Relaxed structures: P-3m1 SrMg2As2(10-11) on I-42d CuInSe2(101)

3 cells of SrMg2As2(10-11) on 3 of CuInSe2(101), with [01-1-1] along [1-3-1]; the film is strained by +4.4% and −1.8% in the plane and −0.2% along its normal. The learned potential PET-MAD placed the film on the substrate, for up to three pairs of terminations. DFT then relaxed up to 6 Å on each side of the interface, with the rest of the substrate held and the rest of the film rigid, and the same atoms of each slab alone.

The interface (36 As, 30 Cu, 30 In, 36 Mg, 60 Se and 18 Sr atoms), relaxed in r2SCAN+rVV10:
210
Lattice="8.6791 6.4874 0 -8.6791 6.4874 0 0 0 60.48" pbc="T T F"
Se -4.401 5.8 7.733
Se 1.385 5.8 7.733
Se 7.171 5.8 7.733
Se -1.185 3.359 8.901
Se -4.078 9.846 8.901
Se 1.708 9.846 8.901
In -5.349 7.661 9.109
In 0.437 7.661 9.109
In 6.223 7.661 9.109
In -2.87 5.156 9.676
In 2.916 5.156 9.676
In 0.023 11.643 9.676
Se -7.359 7.267 10.636
Se -1.573 7.267 10.636
Se 4.214 7.267 10.636
Cu -0.144 2.715 10.958
Cu -3.037 9.202 10.958
Cu 2.749 9.202 10.958
Se -4.494 4.567 11.671
Se 1.292 4.567 11.671
Se -1.601 11.055 11.671
Cu -5.768 6.517 12.3
Cu 0.018 6.517 12.3
Cu 5.804 6.517 12.3
Se -1.458 1.921 12.827
Se -4.351 8.408 12.827
Se 1.434 8.408 12.827
In -2.893 3.944 13.622
In 2.893 3.944 13.622
In 0 10.431 13.622
Se -7.058 5.888 14.269
Se -1.272 5.888 14.269
Se 4.514 5.888 14.269
In 0 1.345 14.917
In -2.893 7.833 14.917
In 2.893 7.833 14.917
Se -4.34 3.368 15.72
Se 1.446 3.368 15.72
Se -1.446 9.855 15.72
Cu -5.786 5.234 16.211
Cu 0 5.234 16.211
Cu 5.786 5.234 16.211
Se -4.514 7.178 16.859
Se 1.272 7.178 16.859
Se 7.058 7.178 16.859
Cu -2.893 2.635 17.506
Cu 2.893 2.635 17.506
Cu 0 9.123 17.506
Se -1.447 4.502 17.997
Se 4.34 4.502 17.997
Se 1.446 10.989 17.997
In 0 0.037 18.801
In -2.893 6.524 18.801
In 2.893 6.524 18.801
Se 1.621 1.981 19.448
Se -1.272 8.469 19.448
Se 4.514 8.469 19.448
In 0 3.926 20.096
In -2.893 10.413 20.096
In 2.893 10.413 20.096
Se -4.34 5.948 20.899
Se 1.447 5.948 20.899
Se 7.233 5.948 20.899
Cu -5.786 7.814 21.39
Cu 0 7.814 21.39
Cu 5.786 7.814 21.39
Se -1.621 3.271 22.038
Se 4.165 3.271 22.038
Se 1.272 9.759 22.038
Cu -2.893 5.216 22.685
Cu 2.893 5.216 22.685
Cu 0 11.703 22.685
Se -7.233 7.082 23.176
Se -1.446 7.082 23.176
Se 4.339 7.082 23.176
In 0 2.617 23.98
In -2.893 9.104 23.98
In 2.893 9.104 23.98
Se -4.165 4.561 24.627
Se 1.621 4.561 24.627
Se -1.272 11.049 24.627
In -5.786 6.506 25.274
In 0 6.506 25.274
In 5.786 6.506 25.274
Se -1.446 2.041 26.078
Se -4.339 8.528 26.078
Se 1.447 8.528 26.078
Cu -2.893 3.907 26.569
Cu 2.893 3.907 26.569
Cu 0 10.395 26.569
Se -7.407 5.852 27.216
Se -1.621 5.852 27.216
Se 4.165 5.851 27.216
Cu -2.894 7.785 27.846
Cu -0.01 1.296 27.866
Cu 2.919 7.818 27.859
Se 1.435 3.179 28.286
Se -1.489 9.683 28.298
Se 4.379 9.663 28.387
In -0.02 5.15 29.144
In -5.817 5.146 29.181
In 5.812 5.233 29.164
Se -4.213 7.129 29.736
Se 1.552 7.136 29.733
Se 7.404 7.187 29.823
In 2.963 2.721 30.342
In -0.129 9.04 30.422
In -2.948 2.588 30.578
Se -1.351 4.591 31.34
Se 4.44 4.676 31.344
Cu -2.568 6.601 31.287
Cu -8.245 6.672 31.341
Cu 3.199 6.706 31.33
Se 1.392 11.012 31.3
Se 1.613 1.935 32.33
Se -1.589 8.392 32.414
Se 4.192 8.45 32.528
Cu 0.493 4.095 32.772
Cu 2.036 9.361 32.934
Cu -2.774 10.402 33.124
Mg -0.312 6.65 34.144
Mg -0.04 10.85 34.401
Mg -0.054 2.18 34.576
As 1.209 4.567 34.958
As 1.237 8.652 35.022
As -7.438 6.462 35.115
Sr 3.818 6.613 35.089
Sr -5.067 8.623 35.061
Sr -4.865 4.355 35.21
As -2.657 6.554 35.443
As -2.577 10.88 35.394
As -2.464 2.24 35.563
Mg -1.3 8.668 36.246
Mg -1.258 4.476 36.269
Mg 7.473 6.548 36.323
Mg 1.74 4.416 37.6
Mg 1.789 8.721 37.623
Mg -6.926 6.52 37.658
As 3.128 6.55 38.317
As -5.584 8.728 38.305
As -5.545 4.378 38.361
Sr 5.504 4.386 38.599
Sr -3.159 6.553 38.598
Sr 5.569 8.716 38.615
As -0.705 8.715 38.816
As -0.692 4.403 38.86
As 7.948 6.521 38.905
Mg 0.639 2.221 39.598
Mg 0.639 6.546 39.598
Mg 0.639 10.87 39.598
Mg -5.087 4.398 40.973
Mg 3.592 6.56 40.973
Mg -5.087 8.723 40.973
As 4.943 4.399 41.736
As -3.736 6.561 41.736
As 4.943 8.724 41.736
Sr -1.312 4.387 41.973
Sr 7.367 6.549 41.973
Sr -1.312 8.711 41.973
As 1.113 2.217 42.212
As 1.113 6.542 42.212
As 1.113 10.867 42.212
Mg 2.464 4.383 42.978
Mg -6.216 6.546 42.978
Mg 2.464 8.708 42.978
Mg 5.417 4.398 44.353
Mg -3.262 6.56 44.353
Mg 5.417 8.723 44.353
As -1.911 4.399 45.117
As 6.768 6.561 45.117
As -1.911 8.724 45.117
Sr 0.513 2.224 45.353
Sr 0.513 6.549 45.353
Sr 0.513 10.874 45.353
As 2.938 4.379 45.593
As -5.741 6.542 45.593
As 2.938 8.704 45.593
Mg -4.391 4.383 46.359
Mg 4.288 6.545 46.359
Mg -4.391 8.708 46.359
Mg -1.438 4.398 47.733
Mg 7.241 6.56 47.733
Mg -1.438 8.723 47.733
As -0.086 2.233 48.458
As -0.087 6.558 48.458
As -0.086 10.883 48.458
Sr 2.329 4.39 48.722
Sr -6.35 6.552 48.722
Sr 2.329 8.715 48.722
As -3.908 4.392 48.992
As 4.771 6.554 48.992
As -3.908 8.717 48.992
Mg -2.536 2.232 49.749
Mg -2.536 6.556 49.749
Mg -2.536 10.881 49.749
Mg 0.476 2.231 51.037
Mg 0.476 6.556 51.037
Mg 0.476 10.881 51.037
As 1.736 4.392 51.904
As -6.943 6.555 51.904
As 1.737 8.717 51.904
Sr -4.575 4.392 52.092
Sr 4.104 6.554 52.092
Sr -4.575 8.716 52.092
As -2.121 2.232 52.373
As -2.121 6.556 52.373
As -2.121 10.881 52.373
Mg -0.769 4.396 52.774
Mg 7.91 6.558 52.774
Mg -0.769 8.721 52.774

The strained slab of P-3m1 SrMg2As2(10-11) alone (36 As, 36 Mg and 18 Sr atoms), relaxed in r2SCAN+rVV10:
90
Lattice="8.6791 6.4874 0 -8.6791 6.4874 0 0 0 32" pbc="T T F"
Mg -0.033 2.224 6.892
Mg -0.033 6.547 6.889
Mg -0.031 10.872 6.89
As 1.318 4.385 7.294
As -7.36 6.549 7.293
As 1.32 8.709 7.293
Sr -4.907 4.384 7.573
Sr 3.772 6.546 7.575
Sr -4.907 8.709 7.572
As -2.537 2.224 7.767
As -2.536 6.548 7.761
As -2.535 10.873 7.762
Mg -1.275 4.389 8.63
Mg 7.404 6.548 8.63
Mg -1.276 8.711 8.63
Mg 1.738 4.386 9.918
Mg -6.942 6.547 9.917
Mg 1.738 8.71 9.917
As -5.568 4.386 10.675
As 3.111 6.549 10.675
As -5.567 8.711 10.675
Sr 5.55 4.386 10.944
Sr -3.13 6.549 10.944
Sr 5.553 8.712 10.941
As -0.712 4.385 11.207
As 7.968 6.547 11.208
As -0.712 8.709 11.207
Mg 0.64 2.22 11.935
Mg 0.64 6.545 11.935
Mg 0.64 10.87 11.935
Mg -5.086 4.397 13.309
Mg 3.593 6.56 13.309
Mg -5.086 8.722 13.309
As 4.945 4.399 14.073
As -3.734 6.561 14.073
As 4.945 8.723 14.073
Sr -1.311 4.386 14.309
Sr 7.368 6.549 14.309
Sr -1.311 8.711 14.309
As 1.114 2.216 14.549
As 1.114 6.541 14.549
As 1.114 10.866 14.549
Mg 2.465 4.383 15.315
Mg -6.214 6.545 15.315
Mg 2.465 8.708 15.315
Mg 5.418 4.397 16.689
Mg -3.261 6.56 16.689
Mg 5.418 8.722 16.689
As -1.91 4.399 17.453
As 6.769 6.561 17.453
As -1.91 8.723 17.453
Sr 0.514 2.224 17.689
Sr 0.514 6.549 17.689
Sr 0.514 10.874 17.689
As 2.939 4.379 17.929
As -5.74 6.541 17.929
As 2.939 8.704 17.929
Mg -4.39 4.383 18.695
Mg 4.29 6.545 18.695
Mg -4.39 8.708 18.695
Mg -1.436 4.397 20.069
Mg 7.243 6.56 20.069
Mg -1.436 8.722 20.069
As -0.085 2.233 20.795
As -0.085 6.558 20.795
As -0.085 10.883 20.795
Sr 2.331 4.39 21.058
Sr -6.348 6.552 21.058
Sr 2.331 8.714 21.058
As -3.907 4.392 21.328
As 4.772 6.554 21.328
As -3.907 8.716 21.328
Mg -2.534 2.231 22.085
Mg -2.534 6.556 22.085
Mg -2.534 10.881 22.085
Mg 0.477 2.231 23.374
Mg 0.477 6.556 23.374
Mg 0.477 10.881 23.374
As 1.738 4.392 24.241
As -6.941 6.554 24.241
As 1.738 8.717 24.241
Sr -4.574 4.391 24.428
Sr 4.105 6.554 24.428
Sr -4.574 8.716 24.428
As -2.119 2.231 24.71
As -2.119 6.556 24.71
As -2.119 10.881 24.71
Mg -0.768 4.396 25.111
Mg 7.911 6.558 25.111
Mg -0.768 8.72 25.111

The interface (36 As, 30 Cu, 30 In, 36 Mg, 60 Se and 18 Sr atoms), relaxed in r2SCAN+rVV10:
210
Lattice="8.6791 6.4874 0 -8.6791 6.4874 0 0 0 60.48" pbc="T T F"
Se 1.609 2.059 7.688
Se -1.284 8.546 7.688
Se 4.502 8.546 7.688
Cu 0.001 0.68 8.462
Cu -2.892 7.167 8.462
Cu 2.894 7.167 8.462
Cu 0.295 3.376 9.057
Cu -2.598 9.863 9.057
Cu 3.188 9.863 9.057
Se -4.482 5.729 9.236
Se 1.304 5.729 9.236
Se 7.09 5.729 9.236
In -5.903 7.874 9.88
In -0.117 7.874 9.88
In 5.669 7.874 9.88
Se -1.355 3.284 10.695
Se -4.248 9.772 10.695
Se 1.538 9.772 10.695
In -2.915 5.309 11.284
In 2.871 5.309 11.284
In -0.022 11.796 11.284
Se -7.224 7.289 12.086
Se -1.438 7.289 12.086
Se 4.348 7.289 12.086
Cu 0 2.654 12.578
Cu -2.893 9.141 12.578
Cu 2.893 9.141 12.578
Se -4.514 4.598 13.226
Se 1.272 4.598 13.226
Se -1.621 11.085 13.226
Cu -5.786 6.542 13.873
Cu 0 6.542 13.873
Cu 5.786 6.542 13.873
Se -1.446 1.922 14.364
Se -4.34 8.409 14.364
Se 1.446 8.409 14.364
In -2.893 3.944 15.168
In 2.893 3.944 15.168
In 0 10.431 15.168
Se -7.058 5.888 15.815
Se -1.272 5.888 15.815
Se 4.514 5.888 15.815
In 0 1.345 16.462
In -2.893 7.833 16.462
In 2.893 7.833 16.462
Se -4.34 3.368 17.266
Se 1.446 3.368 17.266
Se -1.446 9.855 17.266
Cu -5.786 5.234 17.757
Cu 0 5.234 17.757
Cu 5.786 5.234 17.757
Se -4.514 7.178 18.405
Se 1.272 7.178 18.405
Se 7.058 7.178 18.405
Cu -2.893 2.635 19.052
Cu 2.893 2.635 19.052
Cu 0 9.123 19.052
Se -1.447 4.502 19.543
Se 4.34 4.502 19.543
Se 1.446 10.989 19.543
In 0 0.037 20.346
In -2.893 6.524 20.346
In 2.893 6.524 20.346
Se 1.621 1.981 20.994
Se -1.272 8.469 20.994
Se 4.514 8.469 20.994
In 0 3.926 21.641
In -2.893 10.413 21.641
In 2.893 10.413 21.641
Se -4.34 5.948 22.445
Se 1.447 5.948 22.445
Se 7.233 5.948 22.445
Cu -5.786 7.814 22.936
Cu 0 7.814 22.936
Cu 5.786 7.814 22.936
Se -1.621 3.271 23.583
Se 4.165 3.271 23.583
Se 1.272 9.759 23.583
Cu -2.893 5.216 24.231
Cu 2.893 5.216 24.231
Cu 0 11.703 24.231
Se -7.233 7.082 24.722
Se -1.446 7.082 24.722
Se 4.339 7.082 24.722
In 0 2.617 25.525
In -2.893 9.104 25.525
In 2.893 9.104 25.525
Se -4.165 4.561 26.173
Se 1.621 4.561 26.173
Se -1.272 11.049 26.173
In -5.786 6.506 26.82
In 0 6.506 26.82
In 5.786 6.506 26.82
Se -1.449 2.029 27.646
Se -4.383 8.533 27.619
Se 1.525 8.48 27.639
Cu 2.924 3.965 28.135
Cu 0.041 10.325 28.093
Cu -2.96 3.852 28.198
Se -1.748 5.92 28.644
Se -7.414 5.81 28.764
Se 4.237 5.894 28.777
Cu -0.098 1.214 29.498
Cu 2.964 7.848 29.527
Cu -3.136 7.718 29.552
Se -1.635 9.625 29.673
Se 1.397 3.109 29.797
Se 4.471 9.627 30.158
In -0.034 5.162 30.428
In 6.049 5.42 30.625
In -5.747 5.19 30.701
In 0.558 8.981 30.813
Se 1.753 6.803 31.325
Se -4.463 7.246 31.542
Se 7.548 7.305 31.648
In 2.631 2.902 32.072
Se -1.572 5.172 32.421
In -2.659 2.855 32.469
Se 4.8 4.242 32.482
Se 1.345 10.674 32.532
Mg -4.821 7.343 34.241
Mg 3.629 5.38 34.402
Mg 3.193 9.681 34.434
As 2.207 3.052 34.757
Sr -0.267 0.82 35.044
Sr -0.208 5.343 35.137
As 2.173 7.422 35.091
As -2.827 3.03 35.19
As -6.381 5.485 35.231
Sr -0.297 9.645 35.242
As -2.541 7.446 35.537
As 6.079 5.324 35.633
Mg -3.959 5.339 36.299
Mg 4.641 7.415 36.313
Mg -3.852 9.595 36.253
Mg 1.723 3.072 37.622
Mg -6.935 5.288 37.721
Mg 1.729 7.437 37.658
As 0.365 0.963 38.372
As 0.381 5.237 38.35
As 0.389 9.604 38.402
Sr -2.026 7.433 38.633
Sr -2.022 3.087 38.66
Sr 6.642 5.29 38.66
As -4.52 9.586 38.828
As -4.416 5.24 38.914
As 4.218 7.448 38.921
Mg 2.863 5.263 39.636
Mg -5.816 7.426 39.636
Mg 2.863 9.588 39.636
Mg -0.09 0.953 41.01
Mg -0.09 5.278 41.01
Mg -0.09 9.602 41.01
As -1.441 3.116 41.774
As -1.441 7.441 41.774
As -1.441 11.766 41.774
Sr -3.865 5.267 42.01
Sr 4.814 7.429 42.01
Sr -3.865 9.591 42.01
As 2.389 5.259 42.25
As -6.29 7.422 42.25
As 2.389 9.584 42.25
Mg 1.038 3.1 43.016
Mg 1.038 7.426 43.016
Mg 1.038 11.75 43.016
Mg -1.915 3.115 44.391
Mg 6.764 5.277 44.391
Mg -1.915 7.44 44.391
As -3.266 5.279 45.154
As 5.413 7.441 45.154
As -3.266 9.604 45.154
Sr 2.989 5.267 45.391
Sr -5.69 7.429 45.391
Sr 2.989 9.591 45.391
As 0.564 3.097 45.63
As 0.564 7.422 45.63
As 0.564 11.746 45.63
Mg -0.786 0.938 46.396
Mg -0.786 5.263 46.396
Mg -0.786 9.588 46.396
Mg -3.739 5.277 47.771
Mg 4.94 7.44 47.771
Mg -3.739 9.602 47.771
As 3.588 5.276 48.496
As -5.09 7.438 48.496
As 3.588 9.601 48.496
Sr 1.173 3.107 48.759
Sr 1.173 7.432 48.759
Sr 1.173 11.757 48.759
As -1.269 5.272 49.029
As 7.41 7.434 49.029
As -1.269 9.597 49.029
Mg -2.641 3.111 49.786
Mg 6.038 5.274 49.786
Mg -2.641 7.436 49.786
Mg 3.026 5.274 51.075
Mg -5.653 7.436 51.075
Mg 3.026 9.599 51.075
As 1.765 3.11 51.942
As -6.913 5.272 51.942
As 1.765 7.435 51.942
Sr -0.602 0.947 52.13
Sr -0.602 5.271 52.13
Sr -0.602 9.596 52.13
As -3.056 3.112 52.411
As 5.623 5.274 52.411
As -3.056 7.436 52.411
Mg -4.408 5.276 52.812
Mg 4.271 7.438 52.812
Mg -4.408 9.601 52.812
